Relaxed structures from a DFT study of S on N's site at the threading edge (a-type) dislocation in GaN (P63mc)

They can include metastable forms and reference structures, such as a clean host or a free molecule. Learned potentials proposed many of the starting structures, and made any amorphous part.

The defect in the dipole's cell (Ga340N339S, charge +1), relaxed in r2SCAN:
680
Lattice="27.1054 0 -0.0001 1.511 27.6512 -0.0001 0 0 10.3674" pbc="T T T"
Ga 16.194 1.618 -0.001
Ga 12.829 1.778 0.001
Ga 26.242 1.758 0
Ga 2.546 1.943 0.001
Ga 9.431 1.954 0.001
Ga 4.117 4.738 0.001
Ga 7.867 4.755 0.001
Ga 17.976 9.807 0
Ga 21.074 9.774 -0.001
Ga 14.913 9.942 0
Ga 24.164 9.851 0
Ga 27.192 10.044 -0.001
Ga 11.896 10.127 0.001
Ga 19.521 12.543 0
Ga 22.579 12.565 0
Ga 16.5 12.691 0
Ga 13.505 12.889 0.002
Ga 10.528 13.115 0.003
Ga 4.447 13.256 0.001
Ga 7.512 13.277 0.002
Ga 18.057 15.421 0
Ga 15.086 15.659 0.003
Ga 12.088 15.846 0.009
Ga 26.975 15.765 0
Ga 2.887 15.967 0.004
Ga 5.96 16.038 0.008
Ga 9.047 15.999 0.009
Ga 16.743 18.415 0.006
Ga 25.322 18.477 0.005
Ga 13.714 18.599 0.008
Ga 1.261 18.681 0.006
Ga 10.632 18.707 0.025
Ga 4.364 18.788 0.008
Ga 7.498 18.776 0.024
Ga 18.864 21.113 0.004
Ga 23.205 21.135 0.001
Ga 15.599 21.288 0.005
Ga 26.487 21.334 0.001
Ga 2.633 21.49 0.006
Ga 12.383 21.459 0.021
Ga 5.85 21.57 0.022
Ga 21.035 23.703 0.007
Ga 17.539 23.9 0.007
Ga 24.539 23.918 0.006
Ga 14.163 24.085 0.004
Ga 27.936 24.104 0.003
Ga 4.18 24.252 0.004
Ga 7.474 24.312 0.019
Ga 10.842 24.253 0.018
Ga 19.351 26.498 0
Ga 22.719 26.499 0
Ga 15.951 26.668 0.003
Ga 26.134 26.669 0.003
Ga 2.432 26.848 0.003
Ga 12.568 26.854 0.005
Ga 5.821 27.01 0.004
Ga 9.176 27.006 0.002
N 17.978 9.817 1.944
N 21.077 9.78 1.943
N 24.17 9.859 1.942
N 14.906 9.954 1.947
N 11.877 10.144 1.946
N 27.21 10.053 1.941
N 3.034 10.373 1.923
N 8.942 10.416 1.925
N 5.987 10.647 1.9
N 19.526 12.562 1.935
N 22.573 12.583 1.934
N 16.504 12.705 1.941
N 25.581 12.775 1.937
N 13.51 12.912 1.946
N 1.434 13.066 1.937
N 10.533 13.132 1.941
N 4.436 13.288 1.931
N 7.526 13.31 1.933
N 21.037 15.295 1.918
N 18.048 15.43 1.932
N 24.022 15.472 1.93
N 15.085 15.684 1.946
N 26.972 15.783 1.94
N 12.09 15.873 1.949
N 2.883 15.988 1.942
N 9.057 16.026 1.948
N 5.966 16.061 1.946
N 19.573 18.111 1.91
N 22.488 18.127 1.909
N 16.695 18.442 1.943
N 25.363 18.499 1.939
N 13.687 18.621 1.95
N 1.282 18.695 1.945
N 18.594 21.158 1.931
N 23.464 21.177 1.93
N 26.574 21.344 1.95
N 9.114 21.538 1.95
N 19.522 1.534 1.963
N 16.195 1.591 1.965
N 22.856 1.576 1.964
N 26.248 1.728 1.964
N 12.823 1.75 1.965
N 2.555 1.913 1.967
N 9.423 1.927 1.968
N 5.994 2.089 1.974
N 17.883 4.28 1.958
N 21.165 4.266 1.958
N 24.471 4.336 1.959
N 14.589 4.374 1.96
N 0.728 4.496 1.962
N 11.244 4.536 1.964
N 4.167 4.707 1.971
N 7.818 4.726 1.973
N 19.524 7.011 1.952
N 22.733 7.032 1.951
N 16.324 7.075 1.953
N 25.954 7.145 1.952
N 13.121 7.213 1.955
N 2.091 7.359 1.951
N 9.892 7.412 1.953
N 5.211 7.794 1.95
N 6.78 7.805 1.951
N 10.625 18.734 1.954
N 4.38 18.8 1.95
N 7.506 18.798 1.954
N 15.502 21.302 1.954
N 2.668 21.485 1.957
N 12.34 21.456 1.959
N 5.875 21.56 1.96
N 21.032 23.641 1.982
N 17.518 23.888 1.971
N 24.555 23.902 1.969
N 14.143 24.066 1.966
N 27.951 24.083 1.963
N 4.192 24.227 1.965
N 10.828 24.225 1.965
N 7.489 24.283 1.965
N 19.353 26.464 1.971
N 22.714 26.463 1.97
N 15.945 26.64 1.967
N 26.138 26.638 1.966
N 2.438 26.816 1.965
N 12.561 26.822 1.968
N 5.825 26.975 1.97
N 9.18 26.971 1.969
Ga 19.92 19.935 2.494
Ga 22.144 19.95 2.494
Ga 7.471 20.633 2.538
Ga 10.725 20.569 2.537
Ga 9.145 23.412 2.534
Ga 17.853 0.678 2.591
Ga 21.192 0.676 2.591
Ga 14.477 0.833 2.593
Ga 24.582 0.827 2.593
Ga 0.882 1.005 2.594
Ga 11.091 1.016 2.594
Ga 4.302 1.183 2.591
Ga 7.68 1.183 2.591
Ga 16.22 3.442 2.591
Ga 19.522 3.384 2.591
Ga 22.829 3.425 2.59
Ga 12.886 3.594 2.592
Ga 26.182 3.568 2.591
Ga 2.478 3.756 2.596
Ga 9.501 3.774 2.596
Ga 5.993 3.973 2.597
Ga 17.91 6.125 2.591
Ga 21.135 6.109 2.59
Ga 14.688 6.219 2.591
Ga 24.372 6.178 2.59
Ga 0.526 6.334 2.59
Ga 11.451 6.379 2.591
Ga 3.816 6.532 2.591
Ga 8.175 6.554 2.593
Ga 19.52 8.849 2.592
Ga 16.404 8.916 2.594
Ga 22.649 8.869 2.592
Ga 25.755 8.981 2.594
Ga 13.325 9.056 2.595
Ga 1.698 9.185 2.595
Ga 10.292 9.244 2.597
Ga 4.609 9.55 2.589
Ga 7.377 9.566 2.589
Ga 17.981 11.647 2.593
Ga 21.058 11.608 2.591
Ga 24.13 11.69 2.592
Ga 14.948 11.795 2.594
Ga 27.149 11.894 2.591
Ga 11.948 11.992 2.594
Ga 3.003 12.192 2.592
Ga 8.972 12.234 2.594
Ga 5.985 12.4 2.593
Ga 19.514 14.376 2.59
Ga 22.574 14.397 2.589
Ga 16.504 14.535 2.592
Ga 25.58 14.604 2.589
Ga 13.531 14.756 2.594
Ga 1.432 14.894 2.592
Ga 10.531 14.959 2.597
Ga 4.439 15.088 2.596
Ga 7.504 15.11 2.598
Ga 21.038 17.089 2.574
Ga 18.062 17.246 2.587
Ga 24.013 17.287 2.586
Ga 15.139 17.527 2.594
Ga 26.932 17.616 2.593
Ga 12.129 17.702 2.6
Ga 2.852 17.807 2.596
Ga 9.052 17.841 2.607
Ga 5.938 17.875 2.601
Ga 16.996 20.261 2.589
Ga 25.076 20.312 2.588
Ga 13.881 20.448 2.594
Ga 28.209 20.516 2.589
Ga 4.285 20.623 2.597
Ga 19.167 22.915 2.594
Ga 22.904 22.932 2.593
Ga 15.775 23.123 2.588
Ga 26.31 23.158 2.587
Ga 2.55 23.315 2.591
Ga 12.449 23.288 2.599
Ga 5.85 23.393 2.601
Ga 21.034 25.548 2.589
Ga 17.606 25.723 2.592
Ga 24.469 25.734 2.592
Ga 14.215 25.904 2.593
Ga 27.878 25.915 2.593
Ga 4.158 26.07 2.593
Ga 7.499 26.132 2.595
Ga 10.845 26.073 2.595
N 17.913 6.128 4.544
N 21.128 6.114 4.543
N 14.712 6.219 4.543
N 24.348 6.182 4.542
N 0.445 6.324 4.539
N 11.535 6.365 4.541
N 3.56 6.49 4.52
N 8.438 6.51 4.521
N 19.517 8.843 4.536
N 16.405 8.906 4.537
N 22.643 8.863 4.535
N 13.342 9.041 4.537
N 25.74 8.969 4.533
N 1.66 9.165 4.53
N 10.333 9.222 4.533
N 4.538 9.537 4.501
N 7.452 9.553 4.502
N 17.97 11.631 4.531
N 21.057 11.595 4.53
N 24.139 11.673 4.529
N 14.941 11.78 4.535
N 27.156 11.879 4.531
N 11.943 11.975 4.537
N 3 12.188 4.522
N 8.979 12.231 4.526
N 5.988 12.368 4.513
N 19.501 14.349 4.52
N 22.588 14.37 4.519
N 16.496 14.525 4.53
N 25.589 14.595 4.527
N 13.522 14.741 4.538
N 1.441 14.885 4.531
N 10.523 14.954 4.538
N 4.447 15.076 4.529
N 7.5 15.1 4.533
N 21.039 17.014 4.491
N 18.086 17.244 4.516
N 23.991 17.287 4.514
N 15.154 17.514 4.539
N 26.918 17.608 4.535
N 12.128 17.7 4.546
N 2.85 17.802 4.539
N 5.94 17.877 4.544
N 20.249 19.857 4.543
N 21.816 19.868 4.542
N 17.143 20.25 4.546
N 24.93 20.304 4.544
N 28.169 20.518 4.547
N 7.471 20.637 4.496
N 10.735 20.57 4.496
N 9.146 23.422 4.499
N 17.848 0.7 4.558
N 21.196 0.7 4.558
N 14.475 0.853 4.556
N 24.583 0.853 4.556
N 0.883 1.031 4.558
N 11.09 1.036 4.557
N 4.309 1.212 4.561
N 7.676 1.211 4.563
N 19.52 3.398 4.551
N 22.828 3.443 4.551
N 16.22 3.456 4.552
N 12.892 3.607 4.552
N 26.175 3.586 4.552
N 2.466 3.769 4.559
N 9.514 3.783 4.56
N 5.995 4.029 4.573
N 9.049 17.848 4.554
N 13.917 20.447 4.553
N 4.282 20.63 4.552
N 19.212 22.941 4.566
N 22.858 22.959 4.565
N 15.788 23.131 4.559
N 26.293 23.171 4.556
N 2.551 23.331 4.555
N 12.44 23.293 4.566
N 5.862 23.401 4.565
N 21.033 25.581 4.566
N 17.607 25.742 4.56
N 24.466 25.757 4.559
N 14.212 25.92 4.559
N 27.879 25.941 4.557
N 4.166 26.092 4.559
N 7.502 26.145 4.56
N 10.837 26.088 4.561
Ga 9.12 21.542 4.857
Ga 4.883 7.713 5.085
Ga 7.11 7.728 5.087
Ga 16.194 1.617 5.182
Ga 19.522 1.558 5.182
Ga 22.858 1.606 5.182
Ga 12.828 1.777 5.183
Ga 26.242 1.758 5.183
Ga 2.547 1.942 5.183
Ga 9.431 1.954 5.183
Ga 5.992 2.13 5.18
Ga 17.884 4.296 5.18
Ga 21.162 4.283 5.18
Ga 14.597 4.39 5.179
Ga 24.463 4.356 5.179
Ga 0.705 4.512 5.177
Ga 11.266 4.548 5.177
Ga 4.117 4.738 5.184
Ga 7.867 4.755 5.184
Ga 19.523 7.015 5.18
Ga 22.719 7.037 5.179
Ga 16.337 7.077 5.18
Ga 25.908 7.147 5.178
Ga 13.169 7.21 5.178
Ga 1.943 7.352 5.178
Ga 10.043 7.4 5.18
Ga 17.976 9.807 5.183
Ga 21.074 9.774 5.183
Ga 14.913 9.942 5.184
Ga 24.164 9.851 5.183
Ga 27.192 10.044 5.183
Ga 11.896 10.127 5.185
Ga 3.01 10.371 5.178
Ga 8.968 10.411 5.18
Ga 5.988 10.57 5.168
Ga 19.521 12.543 5.184
Ga 22.579 12.565 5.184
Ga 16.5 12.691 5.184
Ga 25.586 12.764 5.182
Ga 13.505 12.889 5.184
Ga 1.44 13.053 5.182
Ga 10.527 13.116 5.186
Ga 4.447 13.257 5.183
Ga 7.513 13.278 5.185
Ga 21.039 15.257 5.182
Ga 18.057 15.421 5.183
Ga 24.017 15.465 5.182
Ga 15.086 15.659 5.186
Ga 12.087 15.849 5.186
Ga 26.975 15.765 5.183
Ga 2.888 15.967 5.187
Ga 5.962 16.04 5.185
Ga 9.047 16.003 5.194
Ga 19.651 18.093 5.18
Ga 22.416 18.11 5.18
Ga 16.743 18.416 5.189
Ga 25.322 18.477 5.188
Ga 13.714 18.599 5.192
Ga 1.261 18.681 5.188
Ga 10.635 18.735 5.182
Ga 4.364 18.788 5.19
Ga 7.496 18.804 5.182
Ga 18.863 21.113 5.185
Ga 23.205 21.135 5.184
Ga 15.596 21.289 5.181
Ga 26.488 21.334 5.183
Ga 12.359 21.445 5.176
Ga 2.635 21.49 5.182
Ga 5.874 21.556 5.176
Ga 21.035 23.703 5.19
Ga 17.538 23.9 5.19
Ga 24.54 23.918 5.189
Ga 14.158 24.083 5.189
Ga 27.938 24.104 5.186
Ga 4.184 24.249 5.188
Ga 10.816 24.243 5.176
Ga 7.5 24.301 5.176
Ga 19.351 26.498 5.183
Ga 22.719 26.499 5.183
Ga 15.95 26.667 5.186
Ga 26.134 26.669 5.186
Ga 2.433 26.847 5.185
Ga 12.567 26.851 5.182
Ga 5.823 27.007 5.181
Ga 9.176 27.006 5.185
N 19.522 1.534 7.147
N 16.196 1.591 7.148
N 22.856 1.577 7.148
N 26.246 1.729 7.147
N 12.828 1.756 7.147
N 2.551 1.919 7.15
N 17.883 4.281 7.142
N 21.165 4.266 7.141
N 24.471 4.337 7.142
N 14.591 4.376 7.143
N 0.726 4.498 7.146
N 11.245 4.537 7.147
N 19.525 7.011 7.135
N 22.733 7.032 7.135
N 16.325 7.076 7.136
N 25.953 7.145 7.136
N 13.122 7.213 7.139
N 2.091 7.359 7.135
N 9.892 7.412 7.137
N 5.211 7.794 7.134
N 6.779 7.804 7.135
N 17.978 9.817 7.128
N 21.077 9.78 7.126
N 24.169 9.859 7.126
N 14.907 9.952 7.13
N 11.877 10.143 7.13
N 27.209 10.053 7.125
N 3.033 10.371 7.107
N 8.942 10.414 7.109
N 5.988 10.646 7.084
N 19.527 12.561 7.119
N 22.572 12.583 7.118
N 16.504 12.704 7.125
N 25.58 12.775 7.121
N 13.511 12.906 7.129
N 1.433 13.064 7.12
N 10.532 13.129 7.125
N 4.433 13.281 7.113
N 7.526 13.307 7.116
N 21.037 15.294 7.102
N 18.049 15.429 7.115
N 24.021 15.472 7.113
N 15.086 15.681 7.13
N 26.971 15.782 7.124
N 12.095 15.85 7.127
N 2.881 15.985 7.125
N 5.959 16.038 7.124
N 9.057 16.025 7.132
N 19.575 18.111 7.093
N 22.489 18.126 7.092
N 16.699 18.442 7.126
N 25.362 18.499 7.123
N 13.694 18.616 7.136
N 1.278 18.695 7.129
N 10.652 18.706 7.134
N 4.371 18.795 7.136
N 7.478 18.773 7.135
N 18.602 21.159 7.113
N 23.463 21.178 7.112
N 15.527 21.306 7.132
N 26.567 21.345 7.132
N 12.379 21.444 7.139
N 2.645 21.49 7.135
S 9.115 21.538 7.126
N 5.835 21.551 7.139
N 14.144 24.067 7.15
N 27.948 24.085 7.146
N 4.191 24.228 7.149
N 7.483 24.323 7.148
N 10.834 24.265 7.148
N 26.137 26.639 7.15
N 2.436 26.818 7.149
N 12.577 26.839 7.146
N 5.81 26.992 7.148
N 9.426 1.93 7.152
N 5.992 2.093 7.158
N 4.165 4.708 7.155
N 7.818 4.727 7.156
N 21.033 23.642 7.166
N 17.521 23.89 7.154
N 24.554 23.903 7.153
N 19.354 26.465 7.154
N 22.714 26.464 7.154
N 15.947 26.642 7.151
N 9.18 26.981 7.155
Ga 19.925 19.935 7.677
Ga 22.147 19.949 7.678
Ga 17.854 0.678 7.775
Ga 21.192 0.676 7.775
Ga 14.479 0.834 7.776
Ga 24.581 0.828 7.776
Ga 0.88 1.007 7.778
Ga 11.1 1.028 7.778
Ga 4.295 1.195 7.776
Ga 7.681 1.194 7.776
Ga 16.221 3.443 7.774
Ga 19.522 3.384 7.774
Ga 22.829 3.426 7.774
Ga 12.888 3.598 7.776
Ga 26.181 3.569 7.775
Ga 2.475 3.76 7.78
Ga 9.501 3.777 7.78
Ga 5.993 3.976 7.78
Ga 17.91 6.125 7.775
Ga 21.135 6.109 7.774
Ga 14.689 6.22 7.775
Ga 24.372 6.178 7.774
Ga 0.525 6.334 7.773
Ga 11.451 6.38 7.774
Ga 3.815 6.533 7.775
Ga 8.175 6.554 7.777
Ga 19.521 8.849 7.776
Ga 16.405 8.916 7.778
Ga 22.649 8.869 7.776
Ga 25.755 8.981 7.777
Ga 13.325 9.055 7.779
Ga 1.697 9.184 7.779
Ga 10.292 9.243 7.781
Ga 4.609 9.549 7.773
Ga 7.377 9.565 7.773
Ga 17.982 11.647 7.777
Ga 21.058 11.607 7.775
Ga 24.129 11.689 7.776
Ga 14.95 11.792 7.778
Ga 27.148 11.893 7.775
Ga 11.948 11.99 7.778
Ga 3.001 12.188 7.776
Ga 8.972 12.231 7.778
Ga 5.985 12.398 7.776
Ga 19.515 14.376 7.773
Ga 22.574 14.397 7.773
Ga 16.506 14.534 7.776
Ga 25.579 14.603 7.773
Ga 13.537 14.745 7.779
Ga 1.43 14.892 7.776
Ga 10.53 14.953 7.781
Ga 4.431 15.076 7.781
Ga 7.505 15.104 7.782
Ga 21.039 17.089 7.758
Ga 18.065 17.245 7.771
Ga 24.013 17.286 7.77
Ga 15.148 17.522 7.779
Ga 26.929 17.615 7.777
Ga 12.151 17.661 7.78
Ga 2.843 17.802 7.78
Ga 5.913 17.834 7.781
Ga 9.052 17.839 7.786
Ga 17.011 20.261 7.774
Ga 25.073 20.312 7.772
Ga 13.93 20.445 7.773
Ga 28.196 20.516 7.774
Ga 4.238 20.621 7.777
Ga 19.17 22.916 7.778
Ga 22.904 22.932 7.777
Ga 15.78 23.126 7.772
Ga 26.308 23.159 7.771
Ga 2.546 23.318 7.775
Ga 12.451 23.289 7.779
Ga 5.848 23.395 7.781
Ga 21.034 25.549 7.773
Ga 17.608 25.725 7.776
Ga 24.469 25.734 7.776
Ga 14.22 25.906 7.778
Ga 27.876 25.917 7.777
Ga 4.154 26.073 7.777
Ga 10.871 26.116 7.775
Ga 7.475 26.175 7.775
Ga 10.94 20.436 7.876
Ga 7.253 20.511 7.877
Ga 9.148 23.664 7.871
N 17.848 0.7 9.742
N 21.196 0.7 9.742
N 14.475 0.854 9.74
N 24.582 0.854 9.739
N 0.883 1.032 9.741
N 11.091 1.037 9.742
N 4.308 1.213 9.746
N 7.676 1.211 9.747
N 19.52 3.398 9.735
N 22.828 3.443 9.735
N 16.22 3.456 9.735
N 12.893 3.607 9.736
N 26.175 3.586 9.735
N 2.466 3.77 9.744
N 9.514 3.783 9.744
N 17.913 6.128 9.727
N 21.128 6.115 9.727
N 14.712 6.219 9.727
N 24.348 6.182 9.726
N 0.445 6.324 9.723
N 11.535 6.365 9.725
N 3.56 6.49 9.704
N 8.438 6.51 9.705
N 19.517 8.843 9.72
N 16.405 8.906 9.721
N 22.643 8.863 9.719
N 13.342 9.041 9.721
N 25.74 8.969 9.717
N 1.66 9.165 9.714
N 10.333 9.221 9.717
N 4.538 9.536 9.685
N 7.452 9.553 9.686
N 17.97 11.631 9.715
N 21.057 11.595 9.714
N 24.139 11.673 9.713
N 14.941 11.78 9.719
N 27.156 11.879 9.715
N 11.944 11.975 9.721
N 3 12.188 9.707
N 8.979 12.231 9.71
N 5.987 12.368 9.696
N 19.501 14.349 9.704
N 22.588 14.37 9.703
N 16.497 14.525 9.714
N 25.589 14.595 9.711
N 13.523 14.739 9.723
N 1.44 14.885 9.715
N 10.525 14.953 9.722
N 4.446 15.075 9.714
N 7.498 15.099 9.717
N 21.04 17.014 9.674
N 18.087 17.244 9.699
N 23.991 17.287 9.698
N 15.155 17.514 9.723
N 26.918 17.608 9.719
N 12.13 17.695 9.726
N 2.849 17.801 9.723
N 9.049 17.842 9.726
N 5.938 17.873 9.724
N 20.25 19.858 9.728
N 21.816 19.868 9.728
N 17.145 20.25 9.731
N 24.93 20.304 9.728
N 13.923 20.447 9.734
N 28.167 20.518 9.732
N 4.277 20.63 9.732
N 19.213 22.941 9.75
N 22.858 22.959 9.748
N 15.79 23.131 9.743
N 26.293 23.171 9.74
N 2.548 23.33 9.739
N 12.447 23.295 9.74
N 5.855 23.403 9.738
N 17.608 25.742 9.744
N 24.465 25.757 9.743
N 14.213 25.923 9.743
N 27.879 25.941 9.741
N 4.165 26.095 9.743
N 7.499 26.149 9.74
N 10.841 26.092 9.741
N 5.995 4.03 9.757
N 7.47 20.637 9.78
N 10.737 20.569 9.781
N 9.145 23.422 9.784
N 21.033 25.581 9.75
Ga 4.883 7.713 10.269
Ga 7.109 7.728 10.271
Ga 19.522 1.558 10.366
Ga 22.858 1.606 10.366
Ga 5.992 2.13 10.365
Ga 17.885 4.296 10.364
Ga 21.162 4.283 10.364
Ga 14.597 4.39 10.363
Ga 24.463 4.356 10.363
Ga 0.705 4.512 10.361
Ga 11.266 4.548 10.361
Ga 19.523 7.015 10.364
Ga 22.719 7.037 10.363
Ga 16.337 7.077 10.364
Ga 25.908 7.147 10.362
Ga 13.169 7.21 10.362
Ga 1.943 7.352 10.362
Ga 10.043 7.4 10.364
Ga 3.01 10.37 10.362
Ga 8.968 10.411 10.364
Ga 5.988 10.57 10.351
Ga 25.586 12.764 10.366
Ga 1.44 13.053 10.366
Ga 21.039 15.257 10.365
Ga 24.017 15.465 10.366
Ga 19.652 18.094 10.364
Ga 22.417 18.11 10.365
Ga 9.119 21.543 10.351
